Relaxed structures from a DFT study of the etch step (*O)SiF3 + HF(g) + HF(g) → *OH + HF(g) + SiF4(g) (HF breaking the last Si-O back bond, with a second HF as the proton's relay; once the site has reacted with 1 HF) on amorphous SiO2 with 4.1 OH per nm²

They can include metastable forms and reference structures, such as a clean host or a free molecule. Learned potentials proposed many of the starting structures, and made any amorphous part.

A slab (F5H13O58Si29), relaxed in r2SCAN+rVV10 with the first 34 atoms held:
105
Lattice="12.0481 0 0 -0.1842 12.0409 0 0 0 27.5" pbc="T T F"
H 6.495 8.504 6
H 1.397 2.37 6.221
H 5.891 4.253 6.189
H 11.44 11.547 6.235
O 0.269 11.591 6.618
O 0.771 2.226 6.933
O 8.161 3.645 7.092
H 10.633 4.226 7.212
Si 6.606 3.958 7.436
Si 6.571 8.685 7.449
Si 0.771 0.764 7.654
O 7.192 10.182 7.743
H 2.94 4.14 7.884
Si 9.444 3.98 8.027
O 5.941 2.668 8.148
O 7.549 7.546 8.092
O 5.076 8.57 8.086
O 2.237 0.405 8.21
O 6.488 5.182 8.481
O 9.145 0.083 8.704
O 11.695 0.874 8.784
O 9.067 5.368 8.81
O 3.884 10.753 8.875
O 9.703 2.679 8.951
Si 7.654 6.183 8.968
Si 7.948 10.878 9
Si 3.326 0.06 9.347
Si 10.2 1.178 9.301
Si 4.285 9.267 9.312
O 8.806 9.659 9.647
O 2.968 8.441 9.835
O 6.863 11.426 10.101
O 5.329 9.28 10.562
O 2.308 11.819 10.685
Si 3.019 4.296 9.33
O 3.014 5.889 9.476
O 4.472 1.163 9.658
Si 5.36 2.512 9.657
O 4.39 3.747 9.991
O 1.813 3.573 10.137
O 7.295 6.463 10.506
Si 2.838 7.026 10.58
O 6.556 2.611 10.762
O 10.349 1.113 10.903
Si 9.166 9.465 11.227
O 1.384 6.789 11.269
O 11.745 3.298 11.546
O 10.639 10.013 11.525
O 4.112 7.046 11.596
Si 1.318 3.314 11.661
O 8.997 7.946 11.728
Si 7.094 11.503 11.714
O 9.061 3.215 11.762
Si 10.478 2.377 11.915
Si 4.981 8.393 11.927
O 7.99 0.87 12.049
Si 7.63 2.438 11.952
Si 7.666 7.044 11.963
Si 1.986 0.279 12.134
O 8.105 10.319 12.102
O 1.948 1.914 12.212
O 0.3 11.803 12.347
O 6.408 7.914 12.534
O 1.742 4.583 12.609
H 8.585 5.172 12.738
Si 1.179 6.114 12.74
O 5.841 11.425 12.738
Si 11.376 10.62 12.831
O 4.051 9.275 12.904
O 7.971 5.861 13.022
O 2.729 11.604 13.248
O 10.716 1.87 13.412
O 7.123 2.848 13.437
O 11.735 6.059 13.405
O 0.172 9.375 13.424
O 1.927 7.213 13.69
O 10.298 11.297 13.849
Si 3.373 10.297 13.97
Si 1.131 8.478 14.379
Si 5.926 11.436 14.397
Si 10.304 0.742 14.508
H 7.535 9.852 14.5
F 8.323 8.098 14.742
Si 7.396 1.987 14.798
O 6.211 0.913 14.95
O 8.792 1.198 14.921
O 2.287 9.493 14.874
O 7.212 10.644 14.937
O 4.538 10.827 14.942
Si 11.574 6.266 15.039
O 9.987 6.191 15.38
O 0.126 7.743 15.428
O 11.278 0.75 15.78
H 7.021 3.987 15.754
O 0.333 5.136 15.828
Si 8.668 6.97 15.785
F 7.454 5.973 15.889
O 7.338 3.109 16.004
H 11.941 4.418 16.305
H 11.299 1.53 16.351
H 8.22 3.274 17.145
F 11.118 3.126 17.16
F 8.805 7.663 17.177
H 10.213 3.269 17.49
F 8.846 3.461 17.887

A slab (F5H13O58Si29), relaxed in r2SCAN+rVV10 with the first 34 atoms held:
105
Lattice="12.0481 0 0 -0.1842 12.0409 0 0 0 27.5" pbc="T T F"
H 6.495 8.504 6
H 1.397 2.37 6.221
H 5.891 4.253 6.189
H 11.44 11.547 6.235
O 0.269 11.591 6.618
O 0.771 2.226 6.933
O 8.161 3.645 7.092
H 10.633 4.226 7.212
Si 6.606 3.958 7.436
Si 6.571 8.685 7.449
Si 0.771 0.764 7.654
O 7.192 10.182 7.743
H 2.94 4.14 7.884
Si 9.444 3.98 8.027
O 5.941 2.668 8.148
O 7.549 7.546 8.092
O 5.076 8.57 8.086
O 2.237 0.405 8.21
O 6.488 5.182 8.481
O 9.145 0.083 8.704
O 11.695 0.874 8.784
O 9.067 5.368 8.81
O 3.884 10.753 8.875
O 9.703 2.679 8.951
Si 7.654 6.183 8.968
Si 7.948 10.878 9
Si 3.326 0.06 9.347
Si 10.2 1.178 9.301
Si 4.285 9.267 9.312
O 8.806 9.659 9.647
O 2.968 8.441 9.835
O 6.863 11.426 10.101
O 5.329 9.28 10.562
O 2.308 11.819 10.685
Si 3.015 4.293 9.33
O 3.003 5.887 9.478
O 4.472 1.164 9.661
Si 5.359 2.515 9.657
O 4.387 3.749 9.989
O 1.81 3.562 10.132
O 7.296 6.462 10.506
Si 2.835 7.026 10.58
O 6.558 2.628 10.759
O 10.355 1.113 10.902
Si 9.16 9.466 11.231
O 1.385 6.788 11.28
O 11.743 3.304 11.549
O 10.639 9.993 11.541
O 4.108 7.048 11.596
Si 1.316 3.308 11.657
O 8.985 7.949 11.742
Si 7.092 11.512 11.715
O 9.067 3.216 11.777
Si 10.482 2.373 11.917
Si 4.974 8.396 11.926
O 7.99 0.881 12.028
Si 7.627 2.448 11.953
Si 7.652 7.046 11.965
Si 1.988 0.273 12.134
O 8.109 10.333 12.104
O 1.932 1.904 12.21
O 0.314 11.766 12.346
O 6.399 7.921 12.529
O 1.751 4.572 12.602
O 5.845 11.448 12.749
H 8.55 5.171 12.768
Si 1.209 6.103 12.75
Si 11.395 10.587 12.841
O 4.052 9.283 12.905
O 7.939 5.869 13.034
O 2.735 11.609 13.251
O 10.745 1.847 13.406
O 7.118 2.856 13.436
O 11.764 6.041 13.424
O 0.176 9.331 13.438
O 1.958 7.205 13.691
O 10.352 11.273 13.888
Si 3.381 10.306 13.973
Si 1.164 8.459 14.387
Si 5.917 11.474 14.411
Si 10.302 0.728 14.498
H 7.438 9.829 14.62
O 8.769 1.133 14.828
Si 7.411 1.988 14.79
F 7.97 8.088 14.822
O 2.299 9.495 14.88
O 4.537 10.841 14.948
O 6.191 0.954 14.963
Si 11.485 6.322 15.016
O 7.206 10.696 14.963
O 9.888 6.401 15.228
O 0.182 7.704 15.455
F 2.552 4.73 15.679
O 11.204 0.812 15.829
Si 8.54 6.997 15.797
H 1.635 4.759 15.885
O -0.02 5.097 15.935
O 7.571 3.058 16.026
H 7.087 3.891 15.985
F 7.456 5.877 15.991
H 11.372 4.439 16.216
H 11.015 1.551 16.416
H 9.033 3.267 16.464
F 9.98 3.354 16.675
F 8.75 7.676 17.187

A slab (F5H13O58Si29), relaxed in r2SCAN+rVV10 with the first 34 atoms held:
105
Lattice="12.0481 0 0 -0.1842 12.0409 0 0 0 27.5" pbc="T T F"
H 6.495 8.504 6
H 1.397 2.37 6.221
H 5.891 4.253 6.189
H 11.44 11.547 6.235
O 0.269 11.591 6.618
O 0.771 2.226 6.933
O 8.161 3.645 7.092
H 10.633 4.226 7.212
Si 6.606 3.958 7.436
Si 6.571 8.685 7.449
Si 0.771 0.764 7.654
O 7.192 10.182 7.743
H 2.94 4.14 7.884
Si 9.444 3.98 8.027
O 5.941 2.668 8.148
O 7.549 7.546 8.092
O 5.076 8.57 8.086
O 2.237 0.405 8.21
O 6.488 5.182 8.481
O 9.145 0.083 8.704
O 11.695 0.874 8.784
O 9.067 5.368 8.81
O 3.884 10.753 8.875
O 9.703 2.679 8.951
Si 7.654 6.183 8.968
Si 7.948 10.878 9
Si 3.326 0.06 9.347
Si 10.2 1.178 9.301
Si 4.285 9.267 9.312
O 8.806 9.659 9.647
O 2.968 8.441 9.835
O 6.863 11.426 10.101
O 5.329 9.28 10.562
O 2.308 11.819 10.685
Si 3.019 4.296 9.33
O 3.015 5.889 9.475
O 4.472 1.163 9.659
Si 5.36 2.512 9.657
O 4.39 3.747 9.992
O 1.812 3.574 10.137
O 7.296 6.464 10.506
Si 2.839 7.026 10.579
O 6.556 2.611 10.762
O 10.349 1.113 10.903
Si 9.167 9.466 11.226
O 1.384 6.788 11.268
O 11.745 3.297 11.545
O 10.639 10.014 11.525
O 4.113 7.045 11.596
Si 1.318 3.315 11.661
O 8.998 7.947 11.729
Si 7.094 11.503 11.714
O 9.061 3.215 11.762
Si 10.477 2.377 11.915
Si 4.981 8.393 11.927
Si 7.629 2.438 11.953
Si 7.666 7.045 11.964
Si 1.986 0.28 12.133
O 7.989 0.87 12.051
O 8.105 10.32 12.101
O 1.95 1.915 12.212
O 0.3 11.806 12.347
O 6.408 7.915 12.535
O 1.741 4.583 12.609
H 8.586 5.174 12.742
Si 1.178 6.114 12.739
O 5.84 11.422 12.737
Si 11.376 10.622 12.83
O 4.049 9.273 12.904
O 7.971 5.863 13.023
O 2.729 11.603 13.248
O 10.715 1.872 13.413
O 7.123 2.849 13.437
O 11.732 6.061 13.402
O 0.174 9.377 13.421
O 1.925 7.212 13.69
O 10.299 11.299 13.85
Si 3.373 10.296 13.969
Si 1.13 8.48 14.377
Si 5.926 11.434 14.396
Si 10.304 0.744 14.509
H 7.517 9.833 14.527
Si 7.395 1.987 14.798
F 8.319 8.091 14.762
O 6.211 0.911 14.947
O 8.793 1.202 14.925
O 2.287 9.492 14.874
O 7.215 10.648 14.936
O 4.539 10.824 14.941
Si 11.575 6.267 15.036
O 9.99 6.183 15.382
O 0.122 7.745 15.425
O 11.279 0.752 15.78
H 6.987 3.977 15.755
O 0.345 5.141 15.821
Si 8.671 6.957 15.797
F 7.457 5.962 15.899
O 7.332 3.109 16.004
H 11.958 4.417 16.296
H 11.3 1.532 16.351
H 8.233 3.328 17.117
F 11.136 3.136 17.152
F 8.814 7.642 17.193
H 10.232 3.311 17.466
F 8.865 3.562 17.842

A slab (F5H13O58Si29), relaxed in r2SCAN+rVV10 with the first 34 atoms held:
105
Lattice="12.0481 0 0 -0.1842 12.0409 0 0 0 27.5" pbc="T T F"
H 6.495 8.504 6
H 1.397 2.37 6.221
H 5.891 4.253 6.189
H 11.44 11.547 6.235
O 0.269 11.591 6.618
O 0.771 2.226 6.933
O 8.161 3.645 7.092
H 10.633 4.226 7.212
Si 6.606 3.958 7.436
Si 6.571 8.685 7.449
Si 0.771 0.764 7.654
O 7.192 10.182 7.743
H 2.94 4.14 7.884
Si 9.444 3.98 8.027
O 5.941 2.668 8.148
O 7.549 7.546 8.092
O 5.076 8.57 8.086
O 2.237 0.405 8.21
O 6.488 5.182 8.481
O 9.145 0.083 8.704
O 11.695 0.874 8.784
O 9.067 5.368 8.81
O 3.884 10.753 8.875
O 9.703 2.679 8.951
Si 7.654 6.183 8.968
Si 7.948 10.878 9
Si 3.326 0.06 9.347
Si 10.2 1.178 9.301
Si 4.285 9.267 9.312
O 8.806 9.659 9.647
O 2.968 8.441 9.835
O 6.863 11.426 10.101
O 5.329 9.28 10.562
O 2.308 11.819 10.685
Si 3.018 4.292 9.331
O 3.009 5.887 9.477
O 4.47 1.164 9.659
Si 5.365 2.512 9.661
O 4.387 3.745 9.991
O 1.809 3.582 10.147
O 7.29 6.467 10.502
Si 2.846 7.026 10.577
O 6.554 2.62 10.768
O 10.354 1.112 10.902
Si 9.164 9.464 11.227
O 1.39 6.795 11.274
O 10.643 9.998 11.526
O 11.734 3.299 11.552
O 4.114 7.044 11.597
Si 1.303 3.305 11.663
O 8.998 7.943 11.725
Si 7.095 11.506 11.717
O 9.057 3.21 11.785
Si 10.469 2.366 11.926
Si 4.987 8.392 11.926
O 7.991 0.873 12.029
Si 7.616 2.438 11.977
Si 7.668 7.039 11.961
Si 1.988 0.273 12.134
O 8.111 10.323 12.101
O 1.937 1.909 12.217
O 0.311 11.778 12.345
O 6.41 7.912 12.533
O 1.718 4.574 12.629
H 8.54 5.127 12.712
Si 1.176 6.111 12.73
O 5.848 11.422 12.747
Si 11.381 10.603 12.83
O 4.046 9.267 12.901
O 7.975 5.852 13.008
O 2.734 11.603 13.25
O 10.742 1.843 13.412
O 7.103 2.847 13.45
O 11.721 6.07 13.39
O 0.177 9.342 13.415
O 1.926 7.177 13.717
O 10.327 11.273 13.867
Si 3.39 10.3 13.967
Si 1.148 8.477 14.372
Si 5.935 11.454 14.412
Si 10.274 0.725 14.504
H 7.489 9.816 14.569
F 8.286 8.118 14.702
O 8.752 1.141 14.831
Si 7.388 2.013 14.843
O 2.3 9.485 14.87
O 4.545 10.822 14.944
O 6.194 0.926 14.959
Si 11.487 6.336 14.99
O 7.21 10.65 14.957
O 9.927 6.254 15.322
O 0.148 7.733 15.442
O 11.207 0.768 15.813
F 7.336 6.034 15.787
Si 8.578 6.985 15.768
O 0.093 5.095 15.861
H 7.177 3.957 15.974
O 7.431 3.036 16.08
H 1.013 5.153 16.133
H 11.088 1.528 16.394
H 11.307 3.99 16.491
F 10.713 3.328 16.881
F 8.715 7.725 17.132
H 9.422 4.276 17.468
F 8.951 5.047 17.722

A slab (H12O58Si28), relaxed in r2SCAN+rVV10 with the first 34 atoms held:
98
Lattice="12.0481 0 0 -0.1842 12.0409 0 0 0 27.5" pbc="T T F"
H 6.495 8.504 6
H 1.397 2.37 6.221
H 5.891 4.253 6.189
H 11.44 11.547 6.235
O 0.269 11.591 6.618
O 0.771 2.226 6.933
O 8.161 3.645 7.092
H 10.633 4.226 7.212
Si 6.606 3.958 7.436
Si 6.571 8.685 7.449
Si 0.771 0.764 7.654
O 7.192 10.182 7.743
H 2.94 4.14 7.884
Si 9.444 3.98 8.027
O 5.941 2.668 8.148
O 7.549 7.546 8.092
O 5.076 8.57 8.086
O 2.237 0.405 8.21
O 6.488 5.182 8.481
O 9.145 0.083 8.704
O 11.695 0.874 8.784
O 9.067 5.368 8.81
O 3.884 10.753 8.875
O 9.703 2.679 8.951
Si 7.654 6.183 8.968
Si 7.948 10.878 9
Si 3.326 0.06 9.347
Si 10.2 1.178 9.301
Si 4.285 9.267 9.312
O 8.806 9.659 9.647
O 2.968 8.441 9.835
O 6.863 11.426 10.101
O 5.329 9.28 10.562
O 2.308 11.819 10.685
Si 3.018 4.304 9.333
O 3.03 5.898 9.473
O 4.472 1.162 9.658
Si 5.36 2.512 9.661
O 4.386 3.745 9.99
O 1.808 3.608 10.157
O 7.289 6.447 10.509
Si 2.847 7.027 10.585
O 6.54 2.615 10.786
O 10.34 1.112 10.902
Si 9.177 9.468 11.222
O 1.398 6.786 11.274
O 11.723 3.297 11.531
O 10.657 9.996 11.512
O 4.122 7.05 11.6
Si 1.293 3.328 11.671
O 8.987 7.949 11.715
Si 7.099 11.502 11.709
O 9.042 3.217 11.777
Si 10.46 2.378 11.911
Si 4.977 8.404 11.932
O 7.995 0.867 12.033
Si 7.614 2.429 11.981
Si 7.652 7.059 11.95
Si 1.987 0.289 12.131
O 8.137 10.34 12.108
O 1.938 1.926 12.21
O 0.298 11.814 12.33
O 6.409 7.93 12.531
O 1.668 4.587 12.651
H 8.487 5.134 12.727
Si 1.143 6.136 12.749
O 5.857 11.405 12.737
Si 11.415 10.598 12.807
O 4.033 9.285 12.894
O 7.971 5.891 13.036
O 11.668 6.169 13.319
O 2.719 11.612 13.257
O 10.719 1.854 13.401
O 0.253 9.367 13.355
O 7.136 2.805 13.479
O 1.932 7.188 13.715
O 10.349 11.254 13.86
Si 3.373 10.304 13.975
H 8.985 6.746 14.341
Si 1.156 8.476 14.375
H 7.913 10.271 14.389
Si 5.943 11.376 14.399
Si 10.322 0.713 14.48
Si 7.427 1.933 14.848
Si 11.148 6.629 14.821
O 9.674 7.274 14.777
O 8.789 1.053 14.863
O 2.301 9.491 14.89
O 7.115 10.399 14.909
O 4.539 10.817 14.949
O 6.239 0.848 14.955
O 0.104 7.796 15.404
O 11.24 5.273 15.714
O 11.3 0.764 15.761
O 7.49 2.957 16.093
H 6.923 3.729 16.065
H 11.32 1.558 16.297
H 10.857 5.307 16.592

A slab (H12O58Si28), relaxed in r2SCAN+rVV10 with the first 34 atoms held:
98
Lattice="12.0481 0 0 -0.1842 12.0409 0 0 0 27.5" pbc="T T F"
H 6.495 8.504 6
H 1.397 2.37 6.221
H 5.891 4.253 6.189
H 11.44 11.547 6.235
O 0.269 11.591 6.618
O 0.771 2.226 6.933
O 8.161 3.645 7.092
H 10.633 4.226 7.212
Si 6.606 3.958 7.436
Si 6.571 8.685 7.449
Si 0.771 0.764 7.654
O 7.192 10.182 7.743
H 2.94 4.14 7.884
Si 9.444 3.98 8.027
O 5.941 2.668 8.148
O 7.549 7.546 8.092
O 5.076 8.57 8.086
O 2.237 0.405 8.21
O 6.488 5.182 8.481
O 9.145 0.083 8.704
O 11.695 0.874 8.784
O 9.067 5.368 8.81
O 3.884 10.753 8.875
O 9.703 2.679 8.951
Si 7.654 6.183 8.968
Si 7.948 10.878 9
Si 3.326 0.06 9.347
Si 10.2 1.178 9.301
Si 4.285 9.267 9.312
O 8.806 9.659 9.647
O 2.968 8.441 9.835
O 6.863 11.426 10.101
O 5.329 9.28 10.562
O 2.308 11.819 10.685
Si 3.018 4.303 9.332
O 3.028 5.897 9.474
O 4.472 1.162 9.658
Si 5.36 2.513 9.661
O 4.386 3.746 9.989
O 1.808 3.604 10.154
O 7.292 6.45 10.509
Si 2.846 7.027 10.585
O 6.54 2.615 10.785
O 10.34 1.114 10.902
Si 9.175 9.47 11.224
O 1.398 6.789 11.276
O 11.724 3.3 11.53
O 10.652 10.003 11.518
O 4.121 7.05 11.6
Si 1.295 3.326 11.669
O 8.988 7.953 11.722
Si 7.096 11.505 11.709
O 9.041 3.219 11.773
Si 10.459 2.381 11.908
Si 4.978 8.403 11.932
O 7.994 0.868 12.031
Si 7.613 2.43 11.98
Si 7.654 7.058 11.952
Si 1.987 0.288 12.131
O 8.132 10.341 12.109
O 1.937 1.924 12.209
O 0.298 11.814 12.332
O 6.409 7.927 12.533
O 1.676 4.585 12.646
H 8.486 5.126 12.706
Si 1.146 6.132 12.748
O 5.852 11.411 12.735
Si 11.412 10.601 12.814
O 4.035 9.284 12.895
O 7.976 5.883 13.029
O 11.672 6.155 13.321
O 2.719 11.61 13.256
O 10.716 1.859 13.398
O 0.245 9.366 13.362
O 7.134 2.809 13.477
O 1.929 7.186 13.716
O 10.351 11.26 13.871
Si 3.371 10.302 13.974
H 9.005 6.66 14.356
Si 1.151 8.474 14.377
H 7.899 10.267 14.371
Si 5.938 11.383 14.397
Si 10.32 0.722 14.483
Si 7.424 1.938 14.847
Si 11.177 6.59 14.838
O 9.68 7.177 14.826
O 8.785 1.058 14.861
O 2.299 9.488 14.889
O 7.114 10.411 14.906
O 4.535 10.819 14.949
O 6.233 0.855 14.952
O 0.103 7.791 15.408
O 11.35 5.236 15.725
O 11.297 0.796 15.764
O 7.487 2.962 16.091
H 6.934 3.744 16.057
H 11.343 1.622 16.249
H 11.106 5.294 16.651
